Relaxed point defects in Li2LaPt3 (P6/mmm)

Each is one defect in a periodic cell, named by the atoms that it adds and removes. Nearby atoms may have rearranged, and its site needn't be the most stable one. Unless it was free, the lattice is the bulk crystal's, which may come from another functional.

One Pt vacancy (La9Li18Pt26), relaxed in r2SCAN:
53
Lattice="0 9.4681 0 8.1996 -4.734 0 0 0 -11.7529" pbc="T T T"
Li 5.448 -3.137 -11.751
Li 0.018 3.137 -11.751
Li 5.448 3.137 -11.751
Li 0.018 6.331 -11.751
Li 2.733 -1.49 -11.65
Li 2.733 1.49 -11.65
Pt 6.833 -2.367 -9.794
Pt 8.094 0 -9.794
Pt 6.833 2.367 -9.794
Pt 1.402 2.452 -9.794
Pt 4.065 2.452 -9.794
Pt 5.572 4.734 -9.794
Pt 1.402 7.016 -9.794
Pt 4.065 7.016 -9.794
Li 2.733 -1.49 -7.938
Li 2.733 1.49 -7.938
Li 5.448 -3.137 -7.837
La 5.551 0 -7.775
Li 0.018 3.137 -7.837
Li 5.448 3.137 -7.837
La 2.733 4.734 -7.765
La 8.115 4.734 -7.775
Li 0.018 6.331 -7.837
Pt 6.833 -2.367 -5.878
Pt 4.095 -2.349 -5.898
Pt 2.733 0 -5.917
Pt 1.371 2.349 -5.898
Pt 4.095 2.349 -5.898
Pt 6.833 2.367 -5.878
Pt 0.006 4.734 -5.88
Pt 5.46 4.734 -5.88
Pt 1.371 7.119 -5.898
Li 2.733 -1.575 -3.918
La 5.483 0 -3.918
Li 2.733 1.575 -3.918
Li 0.022 3.145 -3.918
Li 5.444 3.145 -3.918
La 2.733 4.734 -3.918
La 8.183 4.734 -3.918
Li 0.022 6.323 -3.918
Li 5.444 6.323 -3.918
Pt 6.833 -2.367 -1.957
Pt 6.833 2.367 -1.957
Pt 0.006 4.734 -1.956
Pt 5.46 4.734 -1.956
Pt 4.095 -2.349 -1.937
Pt 2.733 0 -1.919
Pt 1.371 2.349 -1.937
Pt 4.095 2.349 -1.937
Pt 1.371 7.119 -1.937
La 5.551 0 -0.06
La 2.733 4.734 -0.07
La 8.115 4.734 -0.06
